Relaxed structures from a DFT study of IrBr3 (C2/m)

They can include metastable forms and reference structures, such as a clean host or a free molecule. Learned potentials proposed many of the starting structures, and made any amorphous part.

A crystal (IrBr3), relaxed in rev-vdW-DF2:
{"group": "C2/m", "cell": {"a": 6.399, "b": 11.089, "c": 6.359, "beta": 108.21}, "sites": [["Br", "4i", 0.2214, 0, 0.2316], ["Br", "8j", 0.2461, 0.325, 0.2301], ["Ir", "4g", 0, 0.1666, 0]]}
